Relaxed structures: YScC3N6

In YScC3N6, every Sc atom was replaced by In, Lu or Bi. Each began in the structure of YScC3N6, and the atoms and the lattice relaxed within its symmetry.

YScC3N6 (Cm), relaxed in BLYP (Quantum ESPRESSO):
{"group": "Cm", "cell": {"a": 14.257, "b": 3.751, "c": 5.201, "beta": 96.71}, "sites": [["C", "2a", 0.0059, 0, 0.0043], ["C", "2a", 0.1686, 0.5, 0.088], ["C", "2a", 0.326, 0, 0.9076], ["N", "2a", 0.0168, 0, 0.2431], ["N", "2a", 0.1552, 0.5, 0.8516], ["N", "2a", 0.1857, 0.5, 0.331], ["N", "2a", 0.3037, 0, 0.6679], ["N", "2a", 0.3456, 0, 0.1417], ["N", "2a", 0.4943, 0.5, 0.7648], ["Sc", "2a", 0.1327, 0, 0.5652], ["Y", "2a", 0.3656, 0.5, 0.4347]]}

YScC3N6 (Cm), relaxed in vdW-DF-C09 (SIESTA):
{"group": "Cm", "cell": {"a": 13.711, "b": 3.612, "c": 5.169, "beta": 94.76}, "sites": [["C", "2a", 0.006, 0, 0.0009], ["C", "2a", 0.1688, 0.5, 0.0955], ["C", "2a", 0.3254, 0, 0.9035], ["N", "2a", 0.0192, 0, 0.2426], ["N", "2a", 0.1561, 0.5, 0.8561], ["N", "2a", 0.1858, 0.5, 0.3422], ["N", "2a", 0.3018, 0, 0.6615], ["N", "2a", 0.345, 0, 0.1401], ["N", "2a", 0.4924, 0.5, 0.7576], ["Sc", "2a", 0.1335, 0, 0.5676], ["Y", "2a", 0.3661, 0.5, 0.4323]]}

YInC3N6 (Cm), relaxed in PBEsol (VASP):
{"group": "Cm", "cell": {"a": 13.852, "b": 3.657, "c": 5.247, "beta": 92.6}, "sites": [["C", "2a", 0.0027, 0, 0.9645], ["C", "2a", 0.1682, 0.5, 0.1232], ["C", "2a", 0.3248, 0, 0.9107], ["In", "2a", 0.1412, 0, 0.5814], ["N", "2a", 0.0076, 0, 0.1951], ["N", "2a", 0.1596, 0.5, 0.8944], ["N", "2a", 0.1833, 0.5, 0.3646], ["N", "2a", 0.3087, 0, 0.6743], ["N", "2a", 0.3375, 0, 0.1406], ["N", "2a", 0.4973, 0.5, 0.7252], ["Y", "2a", 0.3692, 0.5, 0.4258]]}

YLuC3N6 (Cm), relaxed in PBEsol (VASP):
{"group": "Cm", "cell": {"a": 14.009, "b": 3.697, "c": 5.189, "beta": 95.41}, "sites": [["C", "2a", 0.0019, 0, 0.0006], ["C", "2a", 0.1707, 0.5, 0.0948], ["C", "2a", 0.3275, 0, 0.9044], ["Lu", "2a", 0.1339, 0, 0.57], ["N", "2a", 0.0149, 0, 0.2381], ["N", "2a", 0.1561, 0.5, 0.8602], ["N", "2a", 0.1886, 0.5, 0.3354], ["N", "2a", 0.3071, 0, 0.6653], ["N", "2a", 0.3444, 0, 0.1382], ["N", "2a", 0.4889, 0.5, 0.7625], ["Y", "2a", 0.366, 0.5, 0.4305]]}

YBiC3N6 (Cm), relaxed in PBEsol (VASP):
{"group": "Cm", "cell": {"a": 14.456, "b": 3.811, "c": 5.258, "beta": 95.85}, "sites": [["Bi", "2a", 0.1346, 0, 0.5673], ["C", "2a", 0.1748, 0.5, 0.0949], ["C", "2a", 0.3294, 0, 0.9076], ["C", "2a", 0.4964, 0.5, 0.998], ["N", "2a", 0.0053, 0, 0.2337], ["N", "2a", 0.158, 0.5, 0.864], ["N", "2a", 0.1952, 0.5, 0.3317], ["N", "2a", 0.3134, 0, 0.6692], ["N", "2a", 0.342, 0, 0.14], ["N", "2a", 0.485, 0.5, 0.7629], ["Y", "2a", 0.3659, 0.5, 0.4307]]}

YBiC3N6 (Cm), relaxed in BLYP (Quantum ESPRESSO):
{"group": "Cm", "cell": {"a": 15.013, "b": 3.949, "c": 5.331, "beta": 97.06}, "sites": [["Bi", "2a", 0.1341, 0, 0.5653], ["C", "2a", 0.1742, 0.5, 0.0908], ["C", "2a", 0.3305, 0, 0.9121], ["C", "2a", 0.4961, 0.5, 0.998], ["N", "2a", 0.0025, 0, 0.232], ["N", "2a", 0.1565, 0.5, 0.8611], ["N", "2a", 0.1955, 0.5, 0.326], ["N", "2a", 0.3154, 0, 0.6748], ["N", "2a", 0.3426, 0, 0.1432], ["N", "2a", 0.4866, 0.5, 0.7643], ["Y", "2a", 0.3661, 0.5, 0.4324]]}

YBiC3N6 (Cm), relaxed in vdW-DF-C09 (SIESTA):
{"group": "Cm", "cell": {"a": 14.471, "b": 3.812, "c": 5.305, "beta": 95.56}, "sites": [["Bi", "2a", 0.1351, 0, 0.5674], ["C", "2a", 0.1755, 0.5, 0.0954], ["C", "2a", 0.3295, 0, 0.9082], ["C", "2a", 0.4956, 0.5, 0.9972], ["N", "2a", 0.0043, 0, 0.235], ["N", "2a", 0.1589, 0.5, 0.8627], ["N", "2a", 0.1968, 0.5, 0.3339], ["N", "2a", 0.3139, 0, 0.6673], ["N", "2a", 0.3408, 0, 0.1424], ["N", "2a", 0.4837, 0.5, 0.76], ["Y", "2a", 0.3659, 0.5, 0.4305]]}

YLuC3N6 (Cm), held on the lattice of YScC3N6, relaxed in r2SCAN (VASP):
{"group": "Cm", "cell": {"a": 13.932, "b": 3.66, "c": 5.146, "beta": 95.62}, "sites": [["C", "2a", 0.0019, 0, 0.0009], ["C", "2a", 0.1706, 0.5, 0.0951], ["C", "2a", 0.3276, 0, 0.9037], ["Lu", "2a", 0.1339, 0, 0.5713], ["N", "2a", 0.0151, 0, 0.2386], ["N", "2a", 0.1562, 0.5, 0.86], ["N", "2a", 0.1885, 0.5, 0.3356], ["N", "2a", 0.3071, 0, 0.6646], ["N", "2a", 0.3444, 0, 0.1379], ["N", "2a", 0.4886, 0.5, 0.7627], ["Y", "2a", 0.3661, 0.5, 0.4294]]}

YLuC3N6 (Cm), held on the lattice of YScC3N6, relaxed in PBEsol (VASP):
{"group": "Cm", "cell": {"a": 13.751, "b": 3.63, "c": 5.137, "beta": 95.14}, "sites": [["C", "2a", 0.0018, 0, 0.0008], ["C", "2a", 0.1705, 0.5, 0.0963], ["C", "2a", 0.3278, 0, 0.9027], ["Lu", "2a", 0.1338, 0, 0.5719], ["N", "2a", 0.0163, 0, 0.2394], ["N", "2a", 0.1557, 0.5, 0.8602], ["N", "2a", 0.1889, 0.5, 0.3379], ["N", "2a", 0.3067, 0, 0.6626], ["N", "2a", 0.3451, 0, 0.1377], ["N", "2a", 0.4873, 0.5, 0.7616], ["Y", "2a", 0.3661, 0.5, 0.4289]]}
